Relaxed structures from a DFT study of these cases:
- HfCl4 adsorbed on TiN(111), with a full layer of NH in the places of the next N
- the reaction N-H* + HfCl4 → N-HfCl3* + HCl on TiN(111), with a full layer of NH in the places of the next N

They can include metastable forms and reference structures, such as a clean host or a free molecule. Learned potentials proposed many of the starting structures, and made any amorphous part.

A slab (Cl4H12HfN48O12Ti48), relaxed in r2SCAN+rVV10 with the first 48 atoms held:
125
Lattice="10.3475 0 0 -5.1737 8.9612 0 0 0 30" pbc="T T F"
O 1.725 0 6
O 6.898 0 6
O -0.862 1.494 6
O 4.312 1.494 6
O 1.725 2.987 6
O 6.898 2.987 6
O -0.862 4.481 6
O 4.312 4.481 6
O -3.449 5.974 6
O 1.725 5.974 6
O -0.862 7.468 6
O 4.312 7.468 6
Ti 3.449 0 6.95
Ti 8.623 0 6.95
Ti 0.862 1.494 6.95
Ti 6.036 1.494 6.95
Ti -1.725 2.987 6.95
Ti 3.449 2.987 6.95
Ti 0.862 4.481 6.95
Ti 6.036 4.481 6.95
Ti -1.725 5.974 6.95
Ti 3.449 5.974 6.95
Ti -4.312 7.468 6.95
Ti 0.862 7.468 6.95
N 0 0 8.17
N 5.174 0 8.17
N 2.587 1.494 8.17
N 7.761 1.494 8.17
N 0 2.987 8.17
N 5.174 2.987 8.17
N -2.587 4.481 8.17
N 2.587 4.481 8.17
N 0 5.974 8.17
N 5.174 5.974 8.17
N -2.587 7.468 8.17
N 2.587 7.468 8.17
Ti 1.725 0 9.389
Ti 6.898 0 9.389
Ti -0.862 1.494 9.389
Ti 4.312 1.494 9.389
Ti 1.725 2.987 9.389
Ti 6.898 2.987 9.389
Ti -0.862 4.481 9.389
Ti 4.312 4.481 9.389
Ti -3.449 5.974 9.389
Ti 1.725 5.974 9.389
Ti -0.862 7.468 9.389
Ti 4.312 7.468 9.389
N 8.622 0.004 10.609
N 0.86 1.497 10.609
N 6.034 1.493 10.611
N -1.726 2.991 10.61
N 3.448 2.984 10.61
N 0.865 4.483 10.612
N 6.035 4.477 10.613
N -1.721 5.974 10.613
N 3.452 5.974 10.612
N -4.311 7.468 10.61
N 0.866 7.467 10.61
N -1.725 8.959 10.612
Ti -0.002 0.005 11.833
Ti 2.58 1.49 11.832
Ti 7.757 1.501 11.823
Ti -0.004 2.995 11.823
Ti 5.162 2.978 11.842
Ti -2.589 4.486 11.84
Ti 2.594 4.477 11.828
Ti 0.014 5.98 11.842
Ti 5.186 5.976 11.834
Ti -2.593 7.459 11.834
Ti 2.595 7.473 11.832
Ti 0.001 8.955 11.829
N 1.715 -0.001 13.044
N -0.865 1.498 13.047
N 6.895 2.983 13.048
N -0.857 4.481 13.048
N 4.317 7.476 13.044
N 6.894 0 13.054
N 4.304 1.487 13.056
N 1.727 2.991 13.054
N 4.315 4.477 13.051
N -3.45 5.976 13.066
N 1.734 5.977 13.055
N -0.861 7.463 13.051
Ti 3.454 0.02 14.235
Ti 3.432 5.981 14.235
Ti 0.866 1.495 14.294
Ti 6.036 1.496 14.305
Ti -1.721 2.983 14.278
Ti 3.456 2.99 14.327
Ti 0.863 4.483 14.305
Ti 6.047 4.47 14.278
Ti -1.72 5.96 14.279
Ti -4.33 7.501 14.267
Ti 0.858 7.464 14.327
Ti 3.448 8.96 14.295
N 2.586 1.485 15.34
N 5.173 2.982 15.341
N 0.006 5.973 15.341
N 2.596 7.465 15.34
N -0.007 0.013 15.35
N 7.759 1.499 15.354
N -0.003 2.992 15.353
N -2.589 4.484 15.359
N 2.606 4.494 15.357
N -0.02 8.951 15.358
N 5.256 5.986 15.456
N -2.637 7.403 15.457
H 4.535 5.872 16.185
H -2.178 7.969 16.185
H -2.457 4.256 16.347
H -0.021 0.04 16.371
H 5.155 0.032 16.375
H 2.551 1.395 16.357
H 7.768 1.498 16.371
H -0.006 2.983 16.371
H 5.255 3.106 16.356
H 2.57 4.515 16.374
H -0.144 5.964 16.355
H 2.692 7.449 16.357
Hf -3.741 6.48 17.222
Cl 6.019 4.276 18.137
Cl -1.538 5.891 18.138
Cl 4.401 7.116 18.147
Cl -3.195 8.71 18.145

A slab (Cl4H12HfN48O12Ti48), relaxed in r2SCAN+rVV10 with the first 48 atoms held:
125
Lattice="10.3475 0 0 -5.1737 8.9612 0 0 0 30" pbc="T T F"
O 1.725 0 6
O 6.898 0 6
O -0.862 1.494 6
O 4.312 1.494 6
O 1.725 2.987 6
O 6.898 2.987 6
O -0.862 4.481 6
O 4.312 4.481 6
O -3.449 5.974 6
O 1.725 5.974 6
O -0.862 7.468 6
O 4.312 7.468 6
Ti 3.449 0 6.95
Ti 8.623 0 6.95
Ti 0.862 1.494 6.95
Ti 6.036 1.494 6.95
Ti -1.725 2.987 6.95
Ti 3.449 2.987 6.95
Ti 0.862 4.481 6.95
Ti 6.036 4.481 6.95
Ti -1.725 5.974 6.95
Ti 3.449 5.974 6.95
Ti -4.312 7.468 6.95
Ti 0.862 7.468 6.95
N 0 0 8.17
N 5.174 0 8.17
N 2.587 1.494 8.17
N 7.761 1.494 8.17
N 0 2.987 8.17
N 5.174 2.987 8.17
N -2.587 4.481 8.17
N 2.587 4.481 8.17
N 0 5.974 8.17
N 5.174 5.974 8.17
N -2.587 7.468 8.17
N 2.587 7.468 8.17
Ti 1.725 0 9.389
Ti 6.898 0 9.389
Ti -0.862 1.494 9.389
Ti 4.312 1.494 9.389
Ti 1.725 2.987 9.389
Ti 6.898 2.987 9.389
Ti -0.862 4.481 9.389
Ti 4.312 4.481 9.389
Ti -3.449 5.974 9.389
Ti 1.725 5.974 9.389
Ti -0.862 7.468 9.389
Ti 4.312 7.468 9.389
N 8.624 0.004 10.611
N 0.86 1.497 10.61
N 6.034 1.491 10.609
N -1.726 2.989 10.612
N 3.45 2.985 10.611
N 0.866 4.482 10.608
N 6.034 4.478 10.614
N -1.724 5.974 10.61
N 3.453 5.975 10.61
N -4.313 7.471 10.612
N 0.867 7.467 10.609
N -1.726 8.96 10.612
Ti -0.002 0.016 11.842
Ti 2.58 1.491 11.829
Ti 7.753 1.498 11.828
Ti 0.001 2.997 11.832
Ti 5.173 2.973 11.841
Ti -2.591 4.492 11.834
Ti 2.595 4.481 11.824
Ti 0.006 5.975 11.834
Ti 5.181 5.974 11.839
Ti -2.591 7.459 11.834
Ti 2.596 7.469 11.823
Ti 0.001 8.954 11.832
N -0.858 4.49 13.044
N 4.31 4.476 13.047
N 1.731 5.974 13.047
N -0.858 7.459 13.043
N 4.31 7.472 13.048
N 6.901 0.004 13.053
N -0.865 1.503 13.054
N 4.309 1.484 13.055
N 1.726 2.984 13.053
N 6.893 2.989 13.05
N -3.447 5.975 13.066
N -3.454 8.959 13.05
Ti 3.464 0.013 14.236
Ti -1.711 2.975 14.234
Ti 8.625 0.003 14.305
Ti 0.862 1.488 14.326
Ti 6.035 1.5 14.326
Ti 3.451 2.987 14.304
Ti 0.863 4.478 14.296
Ti 6.021 4.485 14.279
Ti -1.687 5.975 14.267
Ti 3.444 5.976 14.278
Ti 0.863 7.471 14.292
Ti 6.021 7.465 14.279
N -0.004 0.005 15.341
N -0.007 2.993 15.34
N 5.17 2.984 15.341
N 0.014 5.974 15.35
N -0.007 8.956 15.339
N 2.588 1.471 15.357
N 7.762 1.516 15.357
N 2.593 4.482 15.353
N 5.178 5.975 15.359
N 2.593 7.466 15.353
N -2.617 4.557 15.456
N -2.617 7.392 15.456
H 7.997 3.879 16.186
H -2.356 8.072 16.186
H 4.917 5.971 16.347
H 2.62 1.492 16.374
H 7.794 1.499 16.374
H -0.07 3.065 16.356
H 5.236 3.114 16.355
H 2.59 4.487 16.371
H 0.05 5.98 16.37
H 2.587 7.462 16.37
H 5.237 8.834 16.355
H -0.066 8.882 16.356
Hf -2.864 5.973 17.223
Cl -1.217 4.374 18.148
Cl 5.861 4.37 18.137
Cl -1.2 7.554 18.146
Cl 5.878 7.592 18.138

A slab (Cl3H11HfN48O12Ti48), relaxed in r2SCAN+rVV10 with the first 48 atoms held:
123
Lattice="10.3475 0 0 -5.1737 8.9612 0 0 0 30" pbc="T T F"
O 1.725 0 6
O 6.898 0 6
O -0.862 1.494 6
O 4.312 1.494 6
O 1.725 2.987 6
O 6.898 2.987 6
O -0.862 4.481 6
O 4.312 4.481 6
O -3.449 5.974 6
O 1.725 5.974 6
O -0.862 7.468 6
O 4.312 7.468 6
Ti 3.449 0 6.95
Ti 8.623 0 6.95
Ti 0.862 1.494 6.95
Ti 6.036 1.494 6.95
Ti -1.725 2.987 6.95
Ti 3.449 2.987 6.95
Ti 0.862 4.481 6.95
Ti 6.036 4.481 6.95
Ti -1.725 5.974 6.95
Ti 3.449 5.974 6.95
Ti -4.312 7.468 6.95
Ti 0.862 7.468 6.95
N 0 0 8.17
N 5.174 0 8.17
N 2.587 1.494 8.17
N 7.761 1.494 8.17
N 0 2.987 8.17
N 5.174 2.987 8.17
N -2.587 4.481 8.17
N 2.587 4.481 8.17
N 0 5.974 8.17
N 5.174 5.974 8.17
N -2.587 7.468 8.17
N 2.587 7.468 8.17
Ti 1.725 0 9.389
Ti 6.898 0 9.389
Ti -0.862 1.494 9.389
Ti 4.312 1.494 9.389
Ti 1.725 2.987 9.389
Ti 6.898 2.987 9.389
Ti -0.862 4.481 9.389
Ti 4.312 4.481 9.389
Ti -3.449 5.974 9.389
Ti 1.725 5.974 9.389
Ti -0.862 7.468 9.389
Ti 4.312 7.468 9.389
N 3.448 0 10.61
N 0.86 1.501 10.607
N 6.034 1.487 10.608
N -1.725 2.989 10.61
N 3.449 2.989 10.611
N 0.868 4.484 10.615
N 6.034 4.477 10.61
N -1.724 5.975 10.608
N 3.452 5.975 10.614
N -4.314 7.472 10.611
N 0.868 7.464 10.614
N 3.45 8.96 10.611
Ti 0.001 0.017 11.833
Ti 2.581 1.493 11.823
Ti 7.755 1.495 11.823
Ti -0.002 2.996 11.835
Ti 5.176 2.972 11.831
Ti -2.583 4.488 11.825
Ti 2.593 4.486 11.841
Ti -0.008 5.975 11.833
Ti 5.185 5.973 11.836
Ti -2.583 7.463 11.826
Ti 2.594 7.464 11.84
Ti -0.002 8.952 11.834
N 4.302 1.481 13.049
N 6.892 2.989 13.04
N -0.858 4.488 13.05
N -3.436 5.974 13.048
N -3.455 8.959 13.041
N 9.476 1.506 13.05
N 1.722 2.989 13.054
N 4.309 4.483 13.052
N 1.741 5.974 13.065
N -0.858 7.461 13.05
N 4.31 7.466 13.051
N 1.723 8.96 13.054
Ti 3.44 0.005 14.247
Ti 8.613 2.982 14.246
Ti 8.625 0.014 14.293
Ti 0.856 1.509 14.298
Ti 6.027 1.479 14.296
Ti 3.451 2.978 14.294
Ti 0.865 4.492 14.309
Ti 6.008 4.466 14.261
Ti -1.707 5.974 14.26
Ti 0.866 7.457 14.308
Ti 6.009 7.484 14.261
Ti 3.515 5.977 14.369
N -0.008 0.026 15.321
N 5.166 2.962 15.322
N 0.005 5.974 15.346
N 2.578 1.481 15.351
N 7.752 1.507 15.351
N -0.018 3.002 15.354
N 2.598 4.474 15.36
N 5.229 5.975 15.365
N 2.598 7.475 15.361
N -0.018 8.947 15.355
N 7.704 4.533 15.459
N -2.643 7.416 15.459
H 5.216 3.057 16.338
H -2.258 4.042 16.272
H -2.254 7.904 16.271
H 5.213 8.889 16.338
H 5.175 0.005 16.371
H 2.586 1.493 16.368
H 7.755 1.495 16.368
H -0.002 2.981 16.37
H 2.629 4.475 16.377
H -0.14 5.975 16.36
H 2.631 7.477 16.377
Hf 6.667 5.975 16.907
Cl 5.743 4.169 18.215
Cl -1.557 5.979 18.174
Cl 5.732 7.774 18.216
